Relaxed structures from a DFT study of RhO(acac) adsorbed on Rh(211)

They can include metastable forms and reference structures, such as a clean host or a free molecule. Learned potentials proposed many of the starting structures, and made any amorphous part.

A slab (C5H7O3Rh73), relaxed in rev-vdW-DF2 with the first 36 atoms held:
88
Lattice="10.4379 0 0 -2.0876 10.227 0 0 0 25" pbc="T T F"
Rh 9.394 0.852 6
Rh 7.307 2.557 6
Rh 5.219 4.261 6
Rh 3.131 5.966 6
Rh 1.044 7.67 6
Rh -1.044 9.375 6
Rh 3.479 0 6.778
Rh 1.392 1.704 6.778
Rh -0.696 3.409 6.778
Rh 7.654 5.114 6.778
Rh 5.567 6.818 6.778
Rh 3.479 8.523 6.778
Rh 5.915 0.852 7.556
Rh 3.827 2.557 7.556
Rh 1.74 4.261 7.556
Rh -0.348 5.966 7.556
Rh 8.002 7.67 7.556
Rh 5.915 9.375 7.556
Rh 0 0 8.334
Rh 8.35 1.704 8.334
Rh 6.263 3.409 8.334
Rh 4.175 5.114 8.334
Rh 2.088 6.818 8.334
Rh 0 8.523 8.334
Rh 2.436 0.852 9.112
Rh 0.348 2.557 9.112
Rh 8.698 4.261 9.112
Rh 6.611 5.966 9.112
Rh 4.523 7.67 9.112
Rh 2.436 9.375 9.112
Rh 6.959 0 9.89
Rh 4.871 1.704 9.89
Rh 2.783 3.409 9.89
Rh 0.696 5.114 9.89
Rh -1.392 6.818 9.89
Rh 6.959 8.523 9.89
Rh 5.208 4.25 10.643
Rh 3.111 5.955 10.646
Rh 1.034 7.665 10.645
Rh 9.376 0.841 10.669
Rh 7.301 2.532 10.657
Rh -1.051 9.362 10.651
Rh 1.372 1.684 11.406
Rh 9.72 3.383 11.424
Rh 7.639 5.094 11.408
Rh 5.547 6.793 11.409
Rh 3.456 8.502 11.4
Rh 1.376 10.209 11.403
Rh 5.902 0.848 12.163
Rh 3.83 2.554 12.195
Rh 1.744 4.266 12.189
Rh -0.344 5.97 12.174
Rh 7.998 7.655 12.178
Rh 5.914 9.358 12.167
Rh 6.259 3.42 12.965
Rh 4.159 5.109 12.978
Rh 2.086 6.826 13.03
Rh -0.003 8.523 13.038
Rh -2.078 10.217 13.025
Rh 8.413 1.711 13.094
Rh 2.428 0.838 13.698
Rh 0.399 2.572 13.719
Rh 6.575 5.962 13.746
Rh 4.515 7.68 13.7
Rh 2.436 9.377 13.708
Rh 8.674 4.271 13.77
Rh 0.649 5.093 14.415
Rh 9.017 6.794 14.417
Rh 6.945 8.476 14.411
Rh 4.837 10.169 14.43
Rh 4.803 1.679 14.495
Rh 2.792 3.423 14.479
O 7.966 1.521 15.062
Rh 6.914 3.104 15.423
O 5.823 4.795 15.898
H 4.271 6.847 16.019
C 4.596 4.738 16.273
C 3.853 3.505 16.393
C 4.544 2.213 16.641
H 2.875 5.971 16.735
C 3.97 6.03 16.703
H 2.689 1.124 16.945
O 5.838 2.165 16.905
H 2.902 3.605 16.942
H 4.177 0.137 17.091
C 3.73 1.119 17.296
H 4.354 6.289 17.706
H 3.744 1.277 18.389

A slab (C5H7O3Rh73), relaxed in rev-vdW-DF2 with the first 36 atoms held:
88
Lattice="10.4379 0 0 -2.0876 10.227 0 0 0 25" pbc="T T F"
Rh 9.394 0.852 6
Rh 7.307 2.557 6
Rh 5.219 4.261 6
Rh 3.131 5.966 6
Rh 1.044 7.67 6
Rh -1.044 9.375 6
Rh 3.479 0 6.778
Rh 1.392 1.704 6.778
Rh -0.696 3.409 6.778
Rh 7.654 5.114 6.778
Rh 5.567 6.818 6.778
Rh 3.479 8.523 6.778
Rh 5.915 0.852 7.556
Rh 3.827 2.557 7.556
Rh 1.74 4.261 7.556
Rh -0.348 5.966 7.556
Rh 8.002 7.67 7.556
Rh 5.915 9.375 7.556
Rh 0 0 8.334
Rh 8.35 1.704 8.334
Rh 6.263 3.409 8.334
Rh 4.175 5.114 8.334
Rh 2.088 6.818 8.334
Rh 0 8.523 8.334
Rh 2.436 0.852 9.112
Rh 0.348 2.557 9.112
Rh 8.698 4.261 9.112
Rh 6.611 5.966 9.112
Rh 4.523 7.67 9.112
Rh 2.436 9.375 9.112
Rh 6.959 0 9.89
Rh 4.871 1.704 9.89
Rh 2.783 3.409 9.89
Rh 0.696 5.114 9.89
Rh -1.392 6.818 9.89
Rh 6.959 8.523 9.89
Rh 5.207 4.247 10.647
Rh 1.03 7.649 10.647
Rh 9.381 0.839 10.653
Rh 7.294 2.541 10.66
Rh 3.12 5.944 10.664
Rh -1.056 9.365 10.652
Rh 1.377 1.689 11.395
Rh 9.73 3.392 11.403
Rh 7.634 5.101 11.415
Rh 5.556 6.799 11.415
Rh 3.461 8.505 11.394
Rh 1.37 10.202 11.399
Rh 5.905 0.857 12.195
Rh 3.824 2.556 12.172
Rh 1.75 4.257 12.204
Rh -0.356 5.977 12.204
Rh 8 7.685 12.194
Rh 5.923 9.374 12.198
Rh 0.002 0.013 13.033
Rh 8.359 1.702 13.028
Rh 6.308 3.395 12.995
Rh 4.17 5.152 13.016
Rh 2.079 6.814 13.024
Rh 0 8.517 13.023
Rh 2.407 0.812 13.68
Rh 0.367 2.547 13.695
Rh 8.727 4.253 13.706
Rh 4.476 7.699 13.684
Rh 2.414 9.377 13.685
Rh 6.617 5.947 13.755
Rh 0.694 5.057 14.425
Rh 4.804 10.216 14.415
Rh 4.848 1.677 14.512
Rh 2.744 3.377 14.526
Rh 9.04 6.792 14.462
Rh 6.904 8.528 14.488
Rh 5.183 4.143 15.23
O 3.994 2.742 15.965
O 6.197 5.809 16.102
H 3.645 6.492 16.249
H -0.909 9.716 16.323
O 8.785 7.18 16.412
C 5.73 6.938 16.514
C 7.989 8.228 16.502
C 6.546 8.119 16.608
H 10.05 0.147 16.881
C -1.794 9.515 16.944
C 4.305 6.984 16.983
H 6.046 8.979 17.062
H 3.952 8.006 17.169
H 4.236 6.402 17.919
H -1.455 9.398 17.988

A slab (C5H7O3Rh73), relaxed in rev-vdW-DF2 with the first 36 atoms held:
88
Lattice="10.4379 0 0 -2.0876 10.227 0 0 0 25" pbc="T T F"
Rh 9.394 0.852 6
Rh 7.307 2.557 6
Rh 5.219 4.261 6
Rh 3.131 5.966 6
Rh 1.044 7.67 6
Rh -1.044 9.375 6
Rh 3.479 0 6.778
Rh 1.392 1.704 6.778
Rh -0.696 3.409 6.778
Rh 7.654 5.114 6.778
Rh 5.567 6.818 6.778
Rh 3.479 8.523 6.778
Rh 5.915 0.852 7.556
Rh 3.827 2.557 7.556
Rh 1.74 4.261 7.556
Rh -0.348 5.966 7.556
Rh 8.002 7.67 7.556
Rh 5.915 9.375 7.556
Rh 0 0 8.334
Rh 8.35 1.704 8.334
Rh 6.263 3.409 8.334
Rh 4.175 5.114 8.334
Rh 2.088 6.818 8.334
Rh 0 8.523 8.334
Rh 2.436 0.852 9.112
Rh 0.348 2.557 9.112
Rh 8.698 4.261 9.112
Rh 6.611 5.966 9.112
Rh 4.523 7.67 9.112
Rh 2.436 9.375 9.112
Rh 6.959 0 9.89
Rh 4.871 1.704 9.89
Rh 2.783 3.409 9.89
Rh 0.696 5.114 9.89
Rh -1.392 6.818 9.89
Rh 6.959 8.523 9.89
Rh 3.12 5.953 10.648
Rh 9.381 0.837 10.653
Rh 7.298 2.546 10.658
Rh 5.21 4.248 10.665
Rh 1.034 7.662 10.658
Rh -1.053 9.361 10.657
Rh 1.378 1.679 11.393
Rh 9.714 3.386 11.415
Rh 7.63 5.099 11.434
Rh 5.553 6.799 11.42
Rh 3.463 8.498 11.4
Rh 1.38 10.209 11.393
Rh 5.916 0.848 12.172
Rh 3.841 2.547 12.192
Rh 1.739 4.256 12.17
Rh -0.351 5.97 12.172
Rh 8.002 7.669 12.189
Rh 5.901 9.393 12.197
Rh 6.248 3.435 12.996
Rh 4.16 5.112 13.007
Rh 2.087 6.823 13.035
Rh -0.012 8.522 13.042
Rh 8.346 10.224 13.027
Rh 8.367 1.702 13.053
Rh 2.435 0.842 13.688
Rh 0.37 2.531 13.693
Rh 8.757 4.258 13.714
Rh 4.504 7.689 13.698
Rh 2.404 9.33 13.687
Rh 6.545 5.993 13.826
Rh 2.759 3.366 14.411
Rh 0.744 5.077 14.405
Rh 6.913 8.54 14.416
Rh 4.791 1.647 14.487
Rh 9.001 6.74 14.472
Rh 4.872 10.202 14.514
Rh 7.124 2.658 15.409
O 8.504 4.183 15.776
O 6.077 1.085 15.892
C 6.801 5.918 15.998
C 8.222 5.502 16.092
C 5.71 5.059 16.424
H 3.571 5.161 16.395
H 6.651 6.942 16.378
O 5.777 3.799 16.535
H 4.366 6.757 16.594
C 4.418 5.693 16.863
H -0.354 5.715 17.183
C 9.02 5.975 17.293
H 8.929 7.062 17.433
H 4.321 5.583 17.956
H 8.637 5.478 18.204

A slab (C5H7O3Rh73), relaxed in rev-vdW-DF2 with the first 36 atoms held:
88
Lattice="10.4379 0 0 -2.0876 10.227 0 0 0 25" pbc="T T F"
Rh 9.394 0.852 6
Rh 7.307 2.557 6
Rh 5.219 4.261 6
Rh 3.131 5.966 6
Rh 1.044 7.67 6
Rh -1.044 9.375 6
Rh 3.479 0 6.778
Rh 1.392 1.704 6.778
Rh -0.696 3.409 6.778
Rh 7.654 5.114 6.778
Rh 5.567 6.818 6.778
Rh 3.479 8.523 6.778
Rh 5.915 0.852 7.556
Rh 3.827 2.557 7.556
Rh 1.74 4.261 7.556
Rh -0.348 5.966 7.556
Rh 8.002 7.67 7.556
Rh 5.915 9.375 7.556
Rh 0 0 8.334
Rh 8.35 1.704 8.334
Rh 6.263 3.409 8.334
Rh 4.175 5.114 8.334
Rh 2.088 6.818 8.334
Rh 0 8.523 8.334
Rh 2.436 0.852 9.112
Rh 0.348 2.557 9.112
Rh 8.698 4.261 9.112
Rh 6.611 5.966 9.112
Rh 4.523 7.67 9.112
Rh 2.436 9.375 9.112
Rh 6.959 0 9.89
Rh 4.871 1.704 9.89
Rh 2.783 3.409 9.89
Rh 0.696 5.114 9.89
Rh -1.392 6.818 9.89
Rh 6.959 8.523 9.89
Rh 7.296 2.542 10.647
Rh 3.122 5.956 10.638
Rh 1.023 7.658 10.645
Rh 9.387 0.844 10.652
Rh 5.207 4.247 10.661
Rh -1.056 9.362 10.654
Rh 1.374 1.684 11.397
Rh 9.725 3.39 11.396
Rh 7.637 5.098 11.419
Rh 5.565 6.796 11.427
Rh 3.466 8.499 11.404
Rh 1.367 10.208 11.403
Rh 5.912 0.848 12.174
Rh 3.813 2.567 12.195
Rh 1.738 4.261 12.171
Rh -0.34 5.955 12.195
Rh 7.992 7.669 12.214
Rh 5.926 9.372 12.186
Rh 8.356 1.704 13.035
Rh 6.266 3.391 13
Rh 4.206 5.114 12.98
Rh 2.082 6.857 12.991
Rh -0.005 8.519 13.023
Rh 8.348 10.215 13.038
Rh 2.421 0.863 13.696
Rh 0.319 2.517 13.684
Rh 8.736 4.238 13.69
Rh 4.482 7.668 13.737
Rh 2.41 9.387 13.706
Rh 6.63 5.931 13.782
Rh 4.828 1.672 14.415
Rh -1.366 6.766 14.419
Rh 4.805 10.226 14.403
Rh 2.759 3.358 14.514
Rh 0.709 5.111 14.525
Rh 6.921 8.479 14.458
Rh 3.139 5.923 15.193
O 6.338 5.101 15.697
O 1.939 4.472 15.961
O 6.307 7.94 16.363
C 5.373 5.154 16.52
H 4.331 9.682 16.614
H 5.228 3.02 16.658
C 5.113 7.678 16.725
C 4.582 6.331 16.811
C 5.127 3.901 17.32
C 4.295 8.805 17.297
H 3.244 8.535 17.458
H 3.847 6.205 17.617
H 4.137 3.895 17.794
H 5.904 3.821 18.098
H 4.752 9.131 18.246

A slab (C5H7O3Rh73), relaxed in rev-vdW-DF2 with the first 36 atoms held:
88
Lattice="10.4379 0 0 -2.0876 10.227 0 0 0 25" pbc="T T F"
Rh 9.394 0.852 6
Rh 7.307 2.557 6
Rh 5.219 4.261 6
Rh 3.131 5.966 6
Rh 1.044 7.67 6
Rh -1.044 9.375 6
Rh 3.479 0 6.778
Rh 1.392 1.704 6.778
Rh -0.696 3.409 6.778
Rh 7.654 5.114 6.778
Rh 5.567 6.818 6.778
Rh 3.479 8.523 6.778
Rh 5.915 0.852 7.556
Rh 3.827 2.557 7.556
Rh 1.74 4.261 7.556
Rh -0.348 5.966 7.556
Rh 8.002 7.67 7.556
Rh 5.915 9.375 7.556
Rh 0 0 8.334
Rh 8.35 1.704 8.334
Rh 6.263 3.409 8.334
Rh 4.175 5.114 8.334
Rh 2.088 6.818 8.334
Rh 0 8.523 8.334
Rh 2.436 0.852 9.112
Rh 0.348 2.557 9.112
Rh 8.698 4.261 9.112
Rh 6.611 5.966 9.112
Rh 4.523 7.67 9.112
Rh 2.436 9.375 9.112
Rh 6.959 0 9.89
Rh 4.871 1.704 9.89
Rh 2.783 3.409 9.89
Rh 0.696 5.114 9.89
Rh -1.392 6.818 9.89
Rh 6.959 8.523 9.89
Rh 9.385 0.847 10.645
Rh 1.033 7.659 10.643
Rh -1.064 9.364 10.646
Rh 7.3 2.543 10.65
Rh 5.201 4.25 10.669
Rh 3.127 5.941 10.657
Rh 1.369 1.683 11.4
Rh 9.726 3.39 11.403
Rh 7.636 5.093 11.406
Rh 5.545 6.792 11.424
Rh 3.464 8.502 11.408
Rh 1.372 10.202 11.409
Rh 5.911 0.837 12.178
Rh 3.827 2.539 12.167
Rh 1.728 4.257 12.164
Rh -0.345 5.964 12.194
Rh 8.007 7.674 12.19
Rh 5.919 9.378 12.174
Rh -0.001 0.008 13.03
Rh 8.348 1.704 13.037
Rh 6.273 3.398 13.025
Rh 2.084 6.829 12.965
Rh -0.016 8.517 12.978
Rh 4.239 5.119 13.093
Rh 2.428 0.861 13.7
Rh 0.349 2.558 13.708
Rh 8.692 4.247 13.698
Rh 6.663 5.98 13.719
Rh 2.401 9.37 13.745
Rh 4.5 7.679 13.769
Rh 4.858 1.657 14.411
Rh 2.749 3.348 14.43
Rh 6.913 8.501 14.415
Rh 4.843 10.202 14.417
Rh 0.63 5.088 14.494
Rh -1.382 6.831 14.48
O 3.798 4.923 15.063
Rh 2.745 6.505 15.422
O 1.651 8.194 15.899
H 2.166 0.009 16.01
C 0.425 8.133 16.275
C -0.313 6.897 16.393
C 0.384 5.609 16.643
C -0.204 9.423 16.706
H -1.298 9.355 16.756
H 8.973 4.508 16.943
O 1.676 5.569 16.912
H -1.267 6.991 16.939
H 0.028 3.529 17.089
C -0.425 4.508 17.296
H 0.195 9.694 17.699
H -0.412 4.665 18.389
